Relaxed structures: F-43m CdS(110) on P21/c As2S3(010)

2 cells of CdS(110) on 1 of As2S3(010), with [1-10] along [100]; the film is strained by +2.8% and −2.2% in the plane and +0.1% along its normal. The learned potential PET-MAD placed the film on the substrate, for up to three pairs of terminations. DFT then relaxed up to 6 Å on each side of the interface, with the rest of the substrate held and the rest of the film rigid, and the same atoms of each slab alone.

The interface (16 As, 22 Cd and 46 S atoms), relaxed in r2SCAN+rVV10:
84
Lattice="4.2578 0 0 -0.0884 11.4716 0 0 0 53.76" pbc="T T F"
S 0.107 9.723 6.722
S 0.158 4.653 6.817
As 1.598 11.314 7.398
As 1.663 3.079 7.498
S 2.47 7.175 7.722
S 0.378 1.438 8.444
As 3.75 8.818 8.7
As 3.77 5.612 8.758
S 2.23 10.385 9.347
S 2.284 4.006 9.472
S 2.025 7.484 11.529
S 2.08 1.14 11.709
As 0.55 5.888 12.259
As 0.57 2.692 12.383
S 3.926 10.07 12.527
S 1.842 4.334 13.362
As 2.655 8.428 13.506
As 2.724 0.152 13.63
S 4.164 6.875 14.18
S 4.198 1.748 14.36
S -0.028 9.724 16.334
S 0.005 4.596 16.514
As 1.446 11.32 17.064
As 1.515 3.043 17.188
S 2.328 7.137 17.331
S 0.243 1.402 18.167
As 3.599 8.779 18.31
As 3.619 5.584 18.434
S 2.09 10.332 18.985
S 2.145 3.988 19.164
S 1.97 7.457 21.206
S 2.024 1.148 21.301
As 0.479 5.873 21.911
As 0.497 2.651 22.025
S 3.841 10.031 22.213
S 1.775 4.312 22.946
As 2.611 0.147 23.241
As 2.549 8.422 23.203
S 4.109 6.86 23.873
S 4.126 1.695 24.026
S 2.691 10.132 26.046
S 2.578 4.302 26.17
Cd 0.565 11.389 26.442
Cd 0.448 5.503 26.488
S 0.515 7.345 28.22
Cd 2.647 8.731 28.178
S 0.534 1.57 28.304
Cd 2.659 2.985 28.272
S 2.662 4.478 30.341
Cd 0.534 5.88 30.318
S 2.599 10.162 30.297
Cd 0.557 0.083 30.365
S 0.545 1.595 32.395
Cd 2.673 2.996 32.396
S 0.501 7.331 32.395
Cd 2.628 8.732 32.396
Cd 0.566 0.128 34.472
S 2.652 4.463 34.47
Cd 0.522 5.864 34.472
S 2.607 10.199 34.47
S 0.545 1.595 36.546
Cd 2.673 2.996 36.547
S 0.501 7.331 36.546
Cd 2.628 8.732 36.547
Cd 0.566 0.128 38.623
S 2.652 4.463 38.621
Cd 0.522 5.864 38.623
S 2.607 10.199 38.621
S 0.545 1.595 40.697
Cd 2.673 2.996 40.698
S 0.501 7.331 40.697
Cd 2.628 8.732 40.698
Cd 0.569 0.087 42.719
Cd 0.525 5.823 42.719
S 2.654 4.425 42.798
S 2.61 10.161 42.798
S 0.548 1.579 44.789
S 0.503 7.315 44.789
Cd 2.675 2.969 44.937
Cd 2.631 8.705 44.937
Cd 0.536 5.428 46.425
Cd 0.492 11.164 46.425
S 2.664 4.34 47.039
S 2.619 10.076 47.039

The strained slab of F-43m CdS(110) alone (22 Cd and 22 S atoms), relaxed in r2SCAN+rVV10:
44
Lattice="4.2578 0 0 -0.0884 11.4716 0 0 0 34.56" pbc="T T F"
S 2.663 4.349 6.788
S 2.618 10.084 6.787
Cd 0.535 5.435 7.402
Cd 0.49 11.17 7.4
Cd 2.672 2.973 8.89
Cd 2.629 8.709 8.892
S 0.545 1.583 9.037
S 0.501 7.317 9.04
S 2.653 4.427 11.03
S 2.608 10.165 11.031
Cd 0.567 0.091 11.107
Cd 0.523 5.824 11.108
S 0.543 1.598 13.129
Cd 2.671 2.999 13.13
S 0.499 7.334 13.129
Cd 2.627 8.735 13.13
Cd 0.564 0.131 15.206
S 2.65 4.466 15.204
Cd 0.52 5.867 15.206
S 2.606 10.202 15.204
S 0.543 1.598 17.28
Cd 2.671 2.999 17.281
S 0.499 7.334 17.28
Cd 2.627 8.735 17.281
Cd 0.564 0.131 19.357
S 2.65 4.466 19.355
Cd 0.52 5.867 19.357
S 2.606 10.202 19.355
S 0.543 1.598 21.431
Cd 2.671 2.999 21.432
S 0.499 7.334 21.431
Cd 2.627 8.735 21.432
Cd 0.567 0.09 23.453
S 2.652 4.428 23.532
Cd 0.523 5.826 23.453
S 2.608 10.164 23.532
S 0.546 1.582 25.523
S 0.501 7.318 25.523
Cd 2.673 2.972 25.671
Cd 2.629 8.708 25.671
Cd 0.534 5.431 27.159
Cd 0.49 11.166 27.159
S 2.662 4.343 27.773
S 2.617 10.079 27.773
